Relaxed surfaces of DyCdIn (P-62m)

Miller indices refer to the conventional cell with roughly a = 7.5 Å, c = 4.6 Å. A slab's termination, or an adsorbate's site, needn't be the most stable one. Unless it was free, the lattice is the bulk crystal's, which may come from another functional.

A (11-21) slab (9 Cd, 9 Dy and 9 In atoms), relaxed in r2SCAN with the first 14 atoms held:
27
Lattice="8.7657 0 0 -0.7463 8.7339 0 0 0 22.61" pbc="T T F"
In 3.212 3.498 6.351
Cd 1.346 1.466 6.583
Cd 5.912 4.161 7.084
Cd 3.642 6.245 7.084
Dy 6.969 7.59 7.081
Dy 4.518 0.881 7.725
In 7.506 1.877 7.683
Dy 0.493 4.577 7.725
In 1.231 7.639 7.683
Cd 3.603 3.924 9.319
In 5.595 6.094 9.342
Dy 1.379 1.501 9.72
Cd 6.774 0.179 10.078
Cd -0.399 6.764 10.078
Dy 6.969 3.428 10.55
Dy 2.822 7.235 10.55
In 4.345 1.582 10.783
In 1.206 4.463 10.783
In 0.026 0.028 12.269
Cd 6.026 6.563 12.543
Dy 3.778 4.114 12.676
Cd 2.733 0.829 13.117
Cd 0.593 2.794 13.117
Dy 5.998 1.005 13.323
Dy 0.491 6.062 13.323
In 6.783 4.013 13.72
In 3.421 7.1 13.72

A (11-21) slab (9 Cd, 9 Dy and 9 In atoms), relaxed in r2SCAN with the first 15 atoms held:
27
Lattice="8.7657 0 0 -0.7463 8.7339 0 0 0 22.61" pbc="T T F"
In 6.783 4.02 6.354
In 3.428 7.101 6.354
Dy 6.007 1.005 6.769
Dy 0.49 6.071 6.769
Cd 2.738 0.83 7.003
Cd 0.594 2.799 7.003
Dy 3.778 4.114 7.422
Cd 6.021 6.558 7.576
In 0.028 0.03 7.839
In 4.383 1.591 9.319
In 1.212 4.502 9.319
Dy 6.974 3.444 9.508
Dy 2.838 7.241 9.508
Cd 6.774 0.179 10.032
Cd -0.399 6.764 10.032
Dy 1.344 1.464 10.346
In 5.539 6.032 10.503
Cd 3.548 3.864 10.849
Dy 4.483 0.872 12.379
In 7.479 1.843 12.441
Dy 0.487 4.541 12.379
In 1.2 7.609 12.441
Cd 5.911 4.192 12.929
Cd 3.674 6.247 12.929
Dy 6.886 7.499 12.908
Cd 1.35 1.471 13.488
In 3.223 3.51 13.809

A (11-21) slab with H added as an adsorbate (9 Cd, 9 Dy, 1 H and 9 In atoms), relaxed in r2SCAN with the first 15 atoms held:
28
Lattice="8.7657 0 0 -0.7463 8.7339 0 0 0 22.61" pbc="T T F"
In 6.783 4.02 6.354
In 3.428 7.101 6.354
Dy 6.007 1.005 6.769
Dy 0.49 6.071 6.769
Cd 2.738 0.83 7.003
Cd 0.594 2.799 7.003
Dy 3.778 4.114 7.422
Cd 6.021 6.558 7.576
In 0.028 0.03 7.839
In 4.383 1.591 9.319
In 1.212 4.502 9.319
Dy 6.974 3.444 9.508
Dy 2.838 7.241 9.508
Cd 6.774 0.179 10.032
Cd -0.399 6.764 10.032
Dy 1.349 1.482 10.329
In 5.554 6.036 10.535
Cd 3.576 3.854 10.83
Dy 4.541 0.826 12.426
In 7.527 1.911 12.36
Dy 0.507 4.587 12.391
In 1.171 7.659 12.394
Cd 3.591 6.238 12.895
Dy 6.819 7.563 12.948
Cd 5.989 4.26 12.973
Cd 1.372 1.514 13.489
H 4.784 7.99 13.592
In 3.31 3.504 13.808

A (11-21) slab with H added as an adsorbate (9 Cd, 9 Dy, 1 H and 9 In atoms), relaxed in r2SCAN with the first 14 atoms held:
28
Lattice="8.7657 0 0 -0.7463 8.7339 0 0 0 22.61" pbc="T T F"
In 3.212 3.498 6.351
Cd 1.346 1.466 6.583
Cd 5.912 4.161 7.084
Cd 3.642 6.245 7.084
Dy 6.969 7.59 7.081
Dy 4.518 0.881 7.725
In 7.506 1.877 7.683
Dy 0.493 4.577 7.725
In 1.231 7.639 7.683
Cd 3.603 3.924 9.319
In 5.595 6.094 9.342
Dy 1.379 1.501 9.72
Cd 6.774 0.179 10.078
Cd -0.399 6.764 10.078
Dy 2.824 7.196 10.533
Dy 6.959 3.448 10.579
In 1.191 4.46 10.736
In 4.341 1.581 10.786
In -0.705 8.687 12.281
Cd 6.046 6.529 12.525
Dy 3.638 4.093 12.767
Cd 2.729 0.756 13.037
Cd 0.481 2.735 13.035
Dy 6.023 1.005 13.307
Dy 0.582 5.951 13.364
In 6.705 4.016 13.727
In 3.477 7.137 13.661
H 1.805 4.258 13.955

A (11-21) slab with H added as an adsorbate (9 Cd, 9 Dy, 1 H and 9 In atoms), relaxed in r2SCAN with the first 15 atoms held:
28
Lattice="8.7657 0 0 -0.7463 8.7339 0 0 0 22.61" pbc="T T F"
In 6.783 4.02 6.354
In 3.428 7.101 6.354
Dy 6.007 1.005 6.769
Dy 0.49 6.071 6.769
Cd 2.738 0.83 7.003
Cd 0.594 2.799 7.003
Dy 3.778 4.114 7.422
Cd 6.021 6.558 7.576
In 0.028 0.03 7.839
In 4.383 1.591 9.319
In 1.212 4.502 9.319
Dy 6.974 3.444 9.508
Dy 2.838 7.241 9.508
Cd 6.774 0.179 10.032
Cd -0.399 6.764 10.032
Dy 1.336 1.455 10.346
In 5.513 6.004 10.413
Cd 3.53 3.845 10.857
Dy 4.428 0.898 12.37
In 7.486 1.773 12.445
Dy 0.517 4.488 12.37
In 1.129 7.61 12.445
Cd 5.864 4.049 12.841
Cd 3.535 6.187 12.841
Dy 6.814 7.421 12.87
Cd 1.31 1.426 13.508
H 5.457 5.943 13.734
In 3.166 3.448 13.829

A (11-21) slab with CO added as an adsorbate (1 C, 9 Cd, 9 Dy, 9 In and 1 O atoms), relaxed in r2SCAN with the first 15 atoms held:
29
Lattice="8.7657 0 0 -0.7463 8.7339 0 0 0 22.61" pbc="T T F"
In 6.783 4.02 6.354
In 3.428 7.101 6.354
Dy 6.007 1.005 6.769
Dy 0.49 6.071 6.769
Cd 2.738 0.83 7.003
Cd 0.594 2.799 7.003
Dy 3.778 4.114 7.422
Cd 6.021 6.558 7.576
In 0.028 0.03 7.839
In 4.383 1.591 9.319
In 1.212 4.502 9.319
Dy 6.974 3.444 9.508
Dy 2.838 7.241 9.508
Cd 6.774 0.179 10.032
Cd -0.399 6.764 10.032
Dy 1.336 1.447 10.364
In 5.577 6.074 10.579
Cd 3.555 3.902 10.826
In 1.273 7.673 12.323
Dy 4.526 0.913 12.393
In 7.53 1.839 12.401
Dy 0.467 4.601 12.446
Cd 5.921 4.133 12.864
Cd 3.698 6.283 12.926
Dy 6.961 7.473 13.117
Cd 1.397 1.515 13.502
In 3.263 3.577 13.86
C -0.382 5.804 14.226
O 7.799 6.522 15.02

A (11-21) slab with CO added as an adsorbate (1 C, 9 Cd, 9 Dy, 9 In and 1 O atoms), relaxed in r2SCAN with the first 14 atoms held:
29
Lattice="8.7657 0 0 -0.7463 8.7339 0 0 0 22.61" pbc="T T F"
In 3.212 3.498 6.351
Cd 1.346 1.466 6.583
Cd 5.912 4.161 7.084
Cd 3.642 6.245 7.084
Dy 6.969 7.59 7.081
Dy 4.518 0.881 7.725
In 7.506 1.877 7.683
Dy 0.493 4.577 7.725
In 1.231 7.639 7.683
Cd 3.603 3.924 9.319
In 5.595 6.094 9.342
Dy 1.379 1.501 9.72
Cd 6.774 0.179 10.078
Cd -0.399 6.764 10.078
Dy 6.971 3.446 10.543
Dy 2.804 7.227 10.486
In 4.341 1.562 10.79
In 1.205 4.48 10.784
In 0.074 0.006 12.252
Cd 6.107 6.538 12.439
Dy 3.733 4.15 12.751
Cd 0.537 2.765 13.041
Cd 2.753 0.861 13.136
Dy 6.07 1.064 13.29
Dy 0.505 6.049 13.445
In 3.579 7.215 13.571
In 6.764 4.036 13.723
C 2.479 4.989 14.502
O 1.669 5.424 15.319

A (11-21) slab with CO added as an adsorbate (1 C, 9 Cd, 9 Dy, 9 In and 1 O atoms), relaxed in r2SCAN with the first 14 atoms held:
29
Lattice="8.7657 0 0 -0.7463 8.7339 0 0 0 22.61" pbc="T T F"
In 3.212 3.498 6.351
Cd 1.346 1.466 6.583
Cd 5.912 4.161 7.084
Cd 3.642 6.245 7.084
Dy 6.969 7.59 7.081
Dy 4.518 0.881 7.725
In 7.506 1.877 7.683
Dy 0.493 4.577 7.725
In 1.231 7.639 7.683
Cd 3.603 3.924 9.319
In 5.595 6.094 9.342
Dy 1.379 1.501 9.72
Cd 6.774 0.179 10.078
Cd -0.399 6.764 10.078
Dy 6.97 3.426 10.524
Dy 2.819 7.236 10.523
In 4.342 1.582 10.787
In 1.206 4.461 10.786
In 0.034 0.035 12.269
Cd 6.044 6.585 12.529
Dy 3.792 4.131 12.735
Cd 2.739 0.826 13.102
Cd 0.588 2.799 13.099
Dy 6.015 1.041 13.323
Dy 0.525 6.08 13.323
In 6.82 4.057 13.689
In 3.46 7.14 13.69
C 3.54 3.857 15.119
O 3.432 3.741 16.254
